Relaxed structures from a DFT study of interstitial H in amorphous In-Zn oxide (In:Zn = 2:1)

They can include metastable forms and reference structures, such as a clean host or a free molecule. Learned potentials proposed many of the starting structures, and made any amorphous part.

A periodic cell (HIn48O96Zn24, charge +1), relaxed in r2SCAN:
169
Lattice="13.0828 0 0 0 13.0828 0 0 0 13.0828" pbc="T T T"
Zn 9.687 3.776 0.071
O 10.497 1.953 0.242
O 0.363 2.834 0.545
O 5.973 8.142 0.512
O 0.119 7.789 0.58
O 4.559 11.372 0.604
O 5.529 1.153 0.716
O 11.089 4.948 0.802
O 3.09 3.21 0.893
O 8 3.263 0.898
O 3.072 8.913 0.853
O 0.358 11.049 0.929
O 8.522 0.152 1.036
In 6.147 10.177 1.037
O 10.557 7.906 1.106
O 2.341 0.183 1.178
O 8.157 9.68 1.164
O 10.709 10.863 1.195
O 5.345 5.558 1.309
O 8.242 6.41 1.45
Zn 4.229 13.043 1.581
Zn 1.779 1.912 1.665
O 1.225 5.249 1.721
H 2.758 9.304 1.711
In 7.198 1.569 1.908
In 3.386 5.047 1.975
Zn 10.153 1.373 2.084
In 7.141 4.729 2.097
In 12.64 3.941 2.188
Zn 1.838 11.764 2.219
Zn 0.362 6.98 2.3
In 10.161 6.194 2.364
In 5.483 7.53 2.486
In 9.829 9.401 2.494
In 12.082 11.55 2.528
O 11.065 2.886 2.966
O 3.619 6.879 3.087
O 5.809 9.588 3.171
O 2.366 10.211 3.174
O 11.05 0.106 3.306
O 6.417 3.056 3.275
O 12.052 5.738 3.317
O 0.939 2.427 3.397
O 4.747 12.652 3.407
O 8.484 1.193 3.692
O 9.01 4.9 3.728
O 8.789 10.791 3.689
O 0.559 12.257 3.69
O 3.615 4.093 3.823
O 6.383 6.068 3.775
O 11.7 9.841 3.785
O 9.59 7.797 3.897
O 0.783 7.761 3.998
Zn 0.671 9.832 4.218
In 4.184 10.741 4.155
In 12.821 0.96 4.353
In 9.41 12.568 4.509
Zn 2.264 3.102 4.718
In 10.347 3.65 4.744
In 8.15 6.543 4.742
In 2.677 7.358 4.836
Zn 4.338 0.641 4.889
In 5.051 4.947 4.943
In 7.276 2.312 5.018
In 7.406 10.079 4.994
In 12.903 6.167 5.22
Zn 10.709 8.908 5.226
O 3.596 9.1 5.401
O 11.568 2.111 5.584
O 6.961 8.079 5.69
O 1.227 4.413 5.763
O 3.342 12.006 5.813
O 5.963 1.037 6.017
O 3.368 1.975 5.983
O 11.544 4.775 6.144
O 5.701 10.552 6.09
O 8.007 12.11 6.117
O 8.968 2.783 6.248
O 6.286 3.886 6.23
O 4.079 6.321 6.229
O 0.56 10.291 6.209
O 10.775 12.389 6.25
O 11.653 7.617 6.324
O 0.542 0.683 6.41
O 9.192 9.545 6.391
O 1.354 7.023 6.518
O 8.685 6.035 6.685
In 5.157 8.394 6.757
Zn 12.686 12 6.81
In 12.91 3.196 6.858
In 2.589 10.286 6.902
In 2.478 0.359 7.114
In 10.275 1.259 7.1
Zn 0.097 8.51 7.12
In 6.101 12.31 7.177
In 5.131 2.425 7.523
In 2.377 5.424 7.498
In 8.257 8.021 7.494
In 9.316 11.331 7.608
In 7.96 4.242 7.684
In 10.827 6.087 7.677
O 3.674 8.942 8.049
O 4.549 0.365 8.213
O 11.671 2.175 8.338
O 1.063 3.877 8.433
O 3.915 3.953 8.478
O 6.483 8.381 8.531
O 2.343 11.62 8.494
O 6.957 2.598 8.62
O 9.581 0.121 8.696
O 9.874 4.463 8.691
O 0.756 8.981 8.817
O 12.593 12.217 8.841
O 12.508 6.137 8.904
O 9.593 7.315 8.892
O 7.175 11.607 8.951
O 1.98 1.095 9.151
O 10.148 10.329 9.208
Zn 2.474 2.904 9.349
O 2.568 6.364 9.45
In 13.021 1.143 9.589
O 7.332 5.24 9.577
In 0.871 10.754 9.807
Zn 8.095 0.024 9.947
Zn 10.616 3.118 9.866
Zn 13.003 4.574 9.908
In 3.661 8.26 9.94
Zn 6.777 7.026 10.007
In 3.46 12.74 9.953
In 0.615 7.37 10.154
Zn 9.177 5.495 10.298
In 11.049 11.876 10.335
In 10.084 8.581 10.419
In 6.645 10.124 10.395
In 3.99 5.035 10.464
In 7.151 3.216 10.628
O 12.36 2.955 10.723
O 4.581 10.069 10.714
O 5.005 6.857 10.828
O 7.709 8.43 11.024
O 2.704 3.465 11.188
O 9.204 3.544 11.195
O 12.015 8.094 11.224
O 7.38 1.21 11.301
O 2.099 8.665 11.295
O 12.538 10.778 11.35
O 2.134 11.705 11.318
O 4.486 0.664 11.359
O 9.484 12.581 11.422
O 12.56 0.362 11.473
O 5.428 3.88 11.533
O 0.303 5.625 11.578
O 9.704 6.634 11.72
O 9.925 9.666 12.138
O 6.944 11.266 12.223
Zn 6.068 13.017 12.251
Zn 9.004 1.166 12.414
In 3.289 10.326 12.396
Zn 12.183 2 12.454
In 4.287 2.408 12.483
Zn 0.543 12.191 12.475
In 11.678 6.511 12.604
In 1.563 4.386 12.747
O 3.069 5.99 12.793
Zn 4.976 6.646 12.794
Zn 1.949 7.579 13.01
In 8.468 7.905 13.031
In 11.98 9.532 12.985
In 8.974 11.347 13.075

A periodic cell (HIn48O96Zn24, charge +1), relaxed in r2SCAN:
169
Lattice="13.0828 0 0 0 13.0828 0 0 0 13.0828" pbc="T T T"
In 8.991 11.219 0.048
Zn 9.594 3.65 0.065
O 10.441 1.846 0.29
O 0.357 2.83 0.503
O 6.048 8.069 0.478
O 4.759 11.599 0.471
O 3.38 9.153 0.737
O 5.434 1.203 0.762
O 10.993 4.797 0.808
O 0.663 8.402 0.758
O 7.915 3.223 0.907
O 3.065 3.299 0.877
O 8.389 0.036 1.035
In 6.097 10.13 0.999
O 0.435 11.064 0.991
O 10.786 10.771 1.216
O 2.238 0.224 1.323
O 11.246 7.586 1.281
O 8.137 9.597 1.255
O 5.3 5.553 1.361
O 8.291 6.381 1.416
O 1.017 5.333 1.625
Zn 4.153 13.046 1.624
Zn 1.791 2.055 1.681
Zn 1.783 9.804 1.705
In 7.144 1.518 1.929
In 3.234 5.167 1.99
Zn 0.07 7.083 2.028
H 1.743 12.839 2.031
Zn 10.079 1.244 2.13
In 12.577 3.905 2.148
In 7.1 4.701 2.118
In 10.135 6.125 2.399
In 5.412 7.516 2.469
In 9.776 9.47 2.589
In 12.212 11.429 2.622
O 11.214 2.607 3.041
O 3.534 6.973 3.113
O 5.771 9.562 3.132
O 6.36 3.008 3.287
O 11.015 13.017 3.29
O 0.945 2.551 3.379
O 4.678 12.699 3.425
O 2.346 10.043 3.522
O 0.631 12.577 3.532
O 8.521 1.171 3.644
O 11.722 5.299 3.583
O 8.903 4.782 3.728
O 8.597 10.886 3.698
O 3.582 4.108 3.757
O 6.335 6.073 3.768
O 0.479 7.487 3.812
O 9.496 7.776 3.877
O 11.393 9.954 3.859
In 12.626 1.153 4.182
In 4.311 10.8 4.283
In 2.339 8.008 4.456
In 9.437 12.529 4.58
Zn 4.458 0.91 4.728
Zn 2.239 3.159 4.726
In 10.487 3.743 4.72
Zn 1.368 11.306 4.699
In 8.109 6.46 4.758
In 4.98 4.944 4.933
In 7.303 9.887 4.861
In 7.414 2.411 4.976
In 12.925 6.096 5.214
Zn 10.697 8.884 5.27
O 3.792 9.081 5.512
O 11.501 2.091 5.645
O 6.9 8.017 5.709
O 3.023 11.864 5.744
O 1.233 4.427 5.823
O 6.009 1.167 5.913
O 3.405 2.013 5.915
O 5.859 10.958 5.851
O 6.341 3.957 6.191
O 9.023 2.881 6.255
O 11.617 4.749 6.285
O 1.416 7.207 6.346
O 11.639 7.623 6.346
O 0.626 10.459 6.33
O 10.876 12.341 6.325
O 0.601 0.818 6.411
O 4.162 6.124 6.436
O 9.082 9.645 6.38
O 8.343 12.771 6.433
O 8.723 6.07 6.689
In 5.072 7.976 6.812
In 12.938 3.089 6.897
Zn 12.722 12.157 6.931
Zn 0.092 8.59 7.033
In 2.541 0.384 7.065
In 10.146 1.209 7.124
In 2.636 10.16 7.083
In 6.319 12.524 7.138
In 2.314 5.547 7.428
In 5.182 2.487 7.458
In 8.27 8.05 7.485
In 7.998 4.25 7.667
In 10.855 6.104 7.715
In 9.405 11.34 7.676
O 4.591 0.4 8.111
O 3.746 8.822 8.115
O 11.641 2.107 8.36
O 1.057 3.912 8.448
O 3.957 3.882 8.476
O 6.469 8.289 8.494
O 7.015 2.543 8.572
O 2.449 11.618 8.554
O 9.889 4.486 8.736
O 0.756 9.013 8.772
O 9.761 0.084 8.895
O 12.545 6.184 8.929
O 9.605 7.354 8.893
O 7.273 11.585 8.893
O 12.704 12.234 8.926
O 2 1.122 9.117
Zn 2.463 2.938 9.332
O 10.179 10.315 9.307
O 2.589 6.34 9.443
O 7.301 5.178 9.548
In 13.05 1.171 9.635
Zn 10.609 3.056 9.835
Zn 12.992 4.587 9.903
In 0.935 10.741 9.861
In 3.498 12.839 9.911
Zn 6.794 6.973 9.96
In 3.706 8.211 10.009
Zn 8.175 13.002 10.02
In 0.62 7.413 10.167
In 4.091 4.973 10.323
Zn 9.129 5.415 10.317
In 6.685 10.112 10.321
In 11.112 11.929 10.356
In 10.082 8.555 10.475
In 7.154 3.091 10.595
O 4.637 10.071 10.636
O 12.353 2.968 10.745
O 5.037 6.791 10.851
O 7.694 8.398 10.958
O 2.743 3.515 11.178
O 9.188 3.456 11.178
O 2.081 8.723 11.205
O 7.368 1.097 11.322
O 12.016 8.021 11.335
O 2.148 11.803 11.339
O 4.503 0.697 11.367
O 12.546 10.743 11.394
O 12.561 0.357 11.513
O 5.486 3.879 11.52
O 9.519 12.442 11.523
O 0.255 5.644 11.603
O 9.602 6.57 11.734
O 6.997 11.147 12.19
O 9.865 9.376 12.343
In 3.446 10.508 12.299
Zn 6.026 12.937 12.347
Zn 8.968 1.03 12.462
Zn 12.122 1.992 12.481
In 4.307 2.465 12.495
In 11.533 6.335 12.547
Zn 0.539 12.175 12.517
In 1.545 4.418 12.71
Zn 5.021 6.512 12.785
O 3.065 6.023 12.911
Zn 2.243 7.735 12.962
In 8.265 7.864 12.987
In 12.033 9.461 13.022

A periodic cell (HIn48O96Zn24, charge +1), relaxed in HSE06:
169
Lattice="13.0828 0 0 0 13.0828 0 0 0 13.0828" pbc="T T T"
In 8.991 11.216 0.039
Zn 9.597 3.648 0.051
O 10.452 1.851 0.269
O 0.366 2.857 0.492
O 6.044 8.08 0.504
O 4.788 11.592 0.475
O 3.346 9.204 0.715
O 5.446 1.216 0.768
O 10.994 4.799 0.801
O 0.641 8.434 0.77
O 7.927 3.241 0.92
O 3.082 3.319 0.871
O 8.395 0.049 1.029
In 6.105 10.127 1.023
O 0.406 11.1 1.009
O 8.137 9.609 1.249
O 10.768 10.75 1.217
O 11.258 7.557 1.263
O 2.265 0.249 1.376
O 5.314 5.562 1.377
O 8.302 6.394 1.413
O 1.023 5.326 1.639
Zn 4.179 13.038 1.634
Zn 1.796 2.083 1.672
Zn 1.767 9.845 1.699
In 7.156 1.543 1.919
In 3.245 5.184 2.002
Zn 0.077 7.086 2.026
Zn 10.078 1.244 2.111
In 12.574 3.911 2.137
In 7.113 4.716 2.12
H 1.756 12.867 2.068
In 10.144 6.128 2.389
In 5.427 7.51 2.488
In 9.742 9.496 2.609
In 12.183 11.434 2.627
O 11.213 2.613 3.034
O 3.544 6.996 3.11
O 5.775 9.552 3.138
O 6.4 3.025 3.287
O 10.989 13.019 3.286
O 0.939 2.551 3.378
O 4.678 12.66 3.436
O 2.351 10.049 3.526
O 8.496 1.157 3.647
O 11.729 5.296 3.576
O 0.583 12.573 3.563
O 8.93 4.81 3.73
O 8.573 10.882 3.729
O 3.59 4.141 3.77
O 6.348 6.072 3.781
O 0.492 7.477 3.815
O 9.495 7.783 3.862
O 11.367 9.964 3.857
In 12.604 1.17 4.153
In 4.314 10.776 4.28
In 2.34 8.016 4.445
In 9.414 12.535 4.576
Zn 2.248 3.165 4.72
In 10.496 3.752 4.714
Zn 1.39 11.321 4.703
Zn 4.456 0.842 4.769
In 8.121 6.475 4.751
In 5.002 4.94 4.942
In 7.297 9.897 4.907
In 7.405 2.391 4.981
In 12.929 6.094 5.206
Zn 10.692 8.867 5.265
O 3.783 9.078 5.516
O 11.519 2.106 5.633
O 6.891 8.02 5.703
O 1.229 4.425 5.821
O 3.042 11.888 5.751
O 6.017 1.146 5.933
O 3.404 1.993 5.909
O 5.839 10.952 5.868
O 9.026 2.857 6.24
O 6.341 3.933 6.189
O 11.618 4.759 6.279
O 1.424 7.196 6.331
O 11.654 7.621 6.343
O 0.662 10.467 6.344
O 10.867 12.354 6.319
O 4.175 6.109 6.441
O 9.072 9.628 6.402
O 8.324 12.71 6.428
O 0.604 0.825 6.452
O 8.71 6.068 6.679
In 5.058 7.964 6.812
In 12.937 3.099 6.892
Zn 12.725 12.164 6.931
Zn 0.121 8.591 7.024
In 2.535 0.4 7.075
In 10.165 1.206 7.112
In 2.673 10.197 7.082
In 6.314 12.502 7.156
In 2.31 5.553 7.409
In 5.197 2.467 7.462
In 8.255 8.028 7.485
In 8.005 4.246 7.656
In 10.865 6.113 7.714
In 9.418 11.335 7.669
O 4.587 0.399 8.123
O 3.742 8.835 8.114
O 11.641 2.104 8.343
O 1.056 3.922 8.429
O 3.978 3.834 8.482
O 6.456 8.236 8.467
O 7.028 2.55 8.561
O 2.452 11.63 8.565
O 9.887 4.497 8.716
O 0.715 9.014 8.79
O 9.759 0.077 8.872
O 9.613 7.368 8.877
O 7.246 11.57 8.913
O 12.696 12.225 8.933
O 12.528 6.182 8.951
O 1.98 1.138 9.132
Zn 2.447 2.957 9.341
O 10.164 10.317 9.312
O 2.614 6.31 9.406
O 7.3 5.174 9.535
In 13.03 1.163 9.621
Zn 10.609 3.07 9.815
Zn 13.023 4.589 9.913
In 0.933 10.739 9.851
In 3.466 12.879 9.916
Zn 6.767 6.966 9.96
In 3.69 8.176 9.991
Zn 8.187 12.978 10.016
In 0.59 7.42 10.17
In 4.12 4.949 10.288
Zn 9.117 5.413 10.306
In 6.686 10.113 10.353
In 11.115 11.908 10.352
In 10.075 8.55 10.472
In 7.166 3.079 10.576
O 12.347 2.96 10.717
O 4.655 9.994 10.657
O 5.015 6.762 10.856
O 7.679 8.392 10.96
O 9.181 3.46 11.16
O 2.748 3.554 11.182
O 2.069 8.665 11.177
O 7.379 1.093 11.304
O 11.994 8.018 11.34
O 2.156 11.773 11.329
O 4.47 0.686 11.395
O 12.545 10.729 11.391
O 12.568 0.354 11.497
O 5.492 3.837 11.486
O 9.534 12.427 11.518
O 0.253 5.649 11.617
O 9.597 6.57 11.726
O 7.006 11.152 12.193
O 9.851 9.369 12.335
In 3.489 10.525 12.282
Zn 6.037 12.955 12.352
Zn 8.981 1.016 12.451
Zn 12.143 2 12.464
In 4.31 2.471 12.498
In 11.521 6.332 12.541
Zn 0.528 12.152 12.498
In 1.565 4.451 12.726
Zn 4.997 6.538 12.803
O 3.055 6.057 12.976
Zn 2.223 7.772 12.965
In 8.268 7.869 12.985
In 12.015 9.453 13.024

A periodic cell (HIn48O96Zn24, charge +1), relaxed in r2SCAN:
169
Lattice="13.0828 0 0 0 13.0828 0 0 0 13.0828" pbc="T T T"
In 8.99 11.327 0.014
Zn 9.71 3.757 0.07
O 10.518 1.934 0.263
O 0.369 2.839 0.532
O 5.991 8.127 0.485
O 0.135 7.796 0.586
O 4.584 11.377 0.596
O 5.54 1.165 0.708
O 11.096 4.949 0.804
O 3.091 3.201 0.877
O 8.02 3.245 0.895
O 3.107 8.927 0.869
O 0.387 11.047 0.942
O 8.497 0.129 1.036
In 6.16 10.162 0.996
O 10.578 7.899 1.144
O 2.325 0.164 1.171
O 8.169 9.676 1.199
O 10.734 10.859 1.197
O 5.361 5.537 1.297
O 8.253 6.409 1.446
Zn 4.224 13.056 1.549
Zn 1.777 1.905 1.651
O 1.218 5.249 1.724
H 2.809 9.319 1.733
In 7.202 1.559 1.918
In 3.382 5.048 1.954
Zn 10.158 1.393 2.117
In 7.162 4.718 2.082
In 12.649 3.944 2.183
Zn 1.872 11.745 2.245
Zn 0.361 6.987 2.31
In 10.165 6.194 2.373
In 5.502 7.5 2.45
In 9.862 9.415 2.512
In 12.104 11.552 2.529
O 11.073 2.914 2.968
O 3.642 6.868 3.085
O 5.849 9.552 3.145
O 2.442 10.211 3.216
O 11.081 0.108 3.308
O 6.437 3.067 3.287
O 12.059 5.763 3.324
O 0.939 2.399 3.393
O 4.743 12.695 3.374
O 8.535 1.213 3.667
O 9.034 4.896 3.73
O 8.807 10.835 3.724
O 0.579 12.207 3.727
O 3.603 4.071 3.791
O 6.395 6.055 3.76
O 11.699 9.848 3.801
O 9.524 7.846 3.934
O 0.802 7.794 3.995
Zn 0.702 9.879 4.24
In 4.265 10.79 4.188
In 12.843 0.931 4.379
In 9.46 12.59 4.55
Zn 2.252 3.1 4.711
In 10.375 3.648 4.761
In 8.151 6.497 4.759
In 2.702 7.418 4.81
In 7.368 9.9 4.8
Zn 4.343 0.684 4.854
In 5.061 4.898 4.894
In 7.336 2.324 5.02
In 12.92 6.183 5.223
Zn 10.696 8.939 5.25
O 3.745 9.095 5.424
O 11.542 2.064 5.585
O 6.936 8.031 5.703
O 1.219 4.408 5.764
O 3.347 12.01 5.802
O 5.886 10.799 5.894
O 5.953 1.099 5.956
O 3.376 1.996 5.974
O 11.566 4.781 6.147
O 6.316 3.92 6.224
O 4.086 6.281 6.204
O 0.641 10.282 6.228
O 8.992 2.826 6.263
O 11.667 7.649 6.33
O 10.897 12.325 6.261
O 0.589 0.726 6.423
O 9.123 9.63 6.369
O 8.305 12.709 6.38
O 1.389 7.039 6.498
O 8.711 6.059 6.699
In 12.9 3.152 6.849
In 5.138 8.171 6.798
Zn 12.764 11.996 6.825
In 2.674 10.286 6.906
In 2.53 0.365 7.115
In 10.201 1.186 7.096
Zn 0.134 8.521 7.13
In 6.264 12.429 7.14
In 5.152 2.449 7.499
In 2.351 5.408 7.485
In 8.277 8.061 7.488
In 9.398 11.347 7.635
In 7.989 4.257 7.689
In 10.848 6.102 7.68
O 3.72 8.918 8.057
O 4.617 0.381 8.194
O 11.648 2.144 8.313
O 1.056 3.854 8.426
O 3.918 3.952 8.453
O 6.486 8.321 8.515
O 2.412 11.611 8.499
O 6.982 2.599 8.6
O 9.903 4.485 8.706
O 9.758 0.091 8.84
O 0.801 8.975 8.832
O 12.678 12.209 8.844
O 12.548 6.148 8.885
O 9.617 7.35 8.874
O 7.259 11.587 8.926
O 2.015 1.089 9.147
O 10.225 10.323 9.22
Zn 2.477 2.904 9.344
O 2.592 6.353 9.437
In 13.042 1.148 9.561
O 7.357 5.226 9.589
Zn 10.622 3.079 9.833
In 0.914 10.756 9.813
Zn 12.996 4.574 9.895
In 3.509 12.745 9.938
Zn 6.814 7.012 10.021
In 3.679 8.249 9.954
Zn 8.18 13.054 9.983
In 0.641 7.365 10.165
Zn 9.205 5.472 10.319
In 11.101 11.914 10.332
In 4.041 5.011 10.406
In 10.118 8.585 10.421
In 6.667 10.125 10.381
In 7.182 3.183 10.618
O 12.372 2.947 10.703
O 4.611 10.051 10.717
O 5.025 6.833 10.822
O 7.728 8.432 11.012
O 2.733 3.483 11.174
O 9.232 3.521 11.19
O 12.041 8.092 11.232
O 7.422 1.182 11.291
O 2.129 8.653 11.317
O 2.171 11.71 11.317
O 4.518 0.664 11.357
O 12.569 10.782 11.359
O 12.601 0.365 11.46
O 5.458 3.866 11.511
O 9.532 12.545 11.478
O 0.313 5.621 11.57
O 9.728 6.632 11.72
O 9.925 9.613 12.176
O 6.965 11.253 12.211
Zn 6.101 13.019 12.256
Zn 9.026 1.141 12.439
Zn 12.192 1.994 12.44
In 3.311 10.327 12.395
In 4.303 2.413 12.471
Zn 0.586 12.201 12.484
In 11.698 6.511 12.614
In 1.576 4.386 12.733
Zn 4.991 6.615 12.778
O 3.075 5.995 12.852
Zn 1.971 7.591 13.044
In 8.505 7.913 13.032
In 12.009 9.538 12.985

A periodic cell (HIn48O96Zn24, charge +1), relaxed in HSE06:
169
Lattice="13.0828 0 0 0 13.0828 0 0 0 13.0828" pbc="T T T"
In 8.344 7.768 0
Zn 9.705 3.789 0.08
O 10.545 1.986 0.241
O 0.404 2.894 0.549
O 6.034 8.087 0.524
O 0.105 7.825 0.627
O 4.663 11.36 0.552
O 5.558 1.155 0.713
O 11.099 4.984 0.816
O 3.123 3.225 0.891
O 8.035 3.257 0.931
O 3.095 8.973 0.861
O 8.562 0.16 0.991
O 10.478 7.905 1.041
O 8.219 9.664 1.022
In 6.207 10.143 1.015
O 0.364 11.073 0.965
O 2.354 0.164 1.165
O 10.718 10.848 1.192
O 5.366 5.537 1.349
O 8.242 6.337 1.494
Zn 4.261 13.009 1.546
Zn 1.802 1.918 1.639
H 2.799 9.375 1.717
O 1.229 5.247 1.78
In 7.236 1.549 1.888
In 3.391 5.06 2.006
Zn 10.203 1.406 2.079
In 7.137 4.684 2.139
In 12.657 3.953 2.193
Zn 0.378 6.978 2.335
Zn 1.834 11.775 2.262
In 10.171 6.197 2.377
In 9.825 9.396 2.447
In 5.497 7.506 2.503
In 12.073 11.544 2.533
O 11.079 2.93 2.974
O 3.652 6.875 3.135
O 5.828 9.561 3.122
O 2.406 10.215 3.186
O 11.073 0.118 3.299
O 6.45 3.008 3.268
O 12.052 5.753 3.342
O 0.962 2.382 3.396
O 4.737 12.618 3.386
O 8.776 10.772 3.641
O 8.481 1.152 3.678
O 0.542 12.219 3.716
O 3.647 4.101 3.839
O 9.042 4.922 3.761
O 6.402 6.063 3.805
O 11.71 9.825 3.761
O 9.584 7.803 3.862
O 0.817 7.761 4.029
In 4.222 10.719 4.145
Zn 0.694 9.848 4.234
In 12.854 0.937 4.377
In 9.421 12.541 4.464
Zn 2.28 3.103 4.709
In 10.388 3.686 4.754
In 8.166 6.556 4.752
Zn 4.379 0.606 4.887
In 2.703 7.377 4.867
In 7.306 2.3 5.009
In 5.054 4.972 4.971
In 7.457 10.085 5.023
In 12.923 6.174 5.234
Zn 10.736 8.88 5.196
O 3.639 9.103 5.422
O 11.625 2.143 5.578
O 6.986 8.095 5.708
O 1.235 4.397 5.774
O 3.377 12.001 5.814
O 6.007 1.021 6.015
O 3.392 1.951 5.96
O 5.731 10.557 6.088
O 8.026 12.049 6.066
O 8.994 2.805 6.203
O 6.299 3.877 6.208
O 11.569 4.795 6.17
O 0.614 10.273 6.237
O 10.803 12.395 6.201
O 4.083 6.321 6.252
O 11.678 7.616 6.338
O 0.557 0.62 6.403
O 9.23 9.537 6.369
O 1.37 7.007 6.526
O 8.698 6.057 6.688
In 5.204 8.441 6.784
Zn 12.702 11.976 6.842
In 12.912 3.225 6.889
In 2.644 10.306 6.907
In 10.307 1.277 7.043
In 2.494 0.366 7.088
Zn 0.137 8.505 7.144
In 6.144 12.308 7.18
In 5.152 2.413 7.494
In 2.384 5.421 7.495
In 8.313 8.041 7.499
In 9.379 11.353 7.561
In 7.975 4.26 7.665
In 10.855 6.101 7.702
O 3.723 8.972 8.078
O 4.563 0.388 8.196
O 11.697 2.13 8.326
O 1.054 3.93 8.44
O 3.909 3.901 8.447
O 9.437 0.172 8.51
O 6.553 8.396 8.543
O 2.38 11.657 8.48
O 6.952 2.65 8.598
O 9.886 4.46 8.67
O 9.605 7.302 8.915
O 0.78 8.981 8.853
O 12.547 12.149 8.897
O 12.496 6.161 8.967
O 7.138 11.618 8.963
O 1.934 1.117 9.123
O 10.098 10.267 9.143
Zn 2.414 2.925 9.377
O 2.623 6.33 9.436
In 12.968 1.063 9.624
O 7.344 5.256 9.564
Zn 10.621 3.112 9.842
In 0.964 10.775 9.789
Zn 8.148 0.026 9.921
In 3.673 8.189 9.939
In 3.449 12.866 9.934
Zn 13.018 4.589 9.956
Zn 6.798 7.049 10.015
In 0.603 7.396 10.198
In 4.097 4.973 10.342
Zn 9.186 5.49 10.288
In 6.692 10.129 10.382
In 10.031 8.547 10.479
In 11.069 11.582 10.462
In 7.186 3.208 10.602
O 12.345 2.947 10.701
O 5.032 6.787 10.838
O 4.689 9.862 10.785
O 7.78 8.454 11.066
O 2.749 3.537 11.187
O 9.214 3.565 11.191
O 7.425 1.222 11.277
O 11.992 8.11 11.262
O 2.131 8.607 11.304
O 2.287 11.686 11.287
O 9.593 12.675 11.341
O 4.506 0.724 11.352
O 12.763 10.786 11.388
O 5.475 3.869 11.513
O 12.775 0.404 11.562
O 0.315 5.658 11.62
O 9.678 6.648 11.739
O 10.19 10.027 11.901
O 7.012 11.301 12.166
Zn 6.105 13.048 12.222
Zn 9.065 1.198 12.384
In 3.396 10.296 12.363
Zn 12.244 2.02 12.458
In 4.331 2.442 12.499
Zn 0.748 12.228 12.526
In 11.67 6.553 12.64
In 1.613 4.435 12.764
Zn 4.97 6.584 12.806
O 3.062 6.034 12.968
In 12.072 9.592 12.986
In 9.02 11.402 13.018
Zn 1.95 7.631 13.066
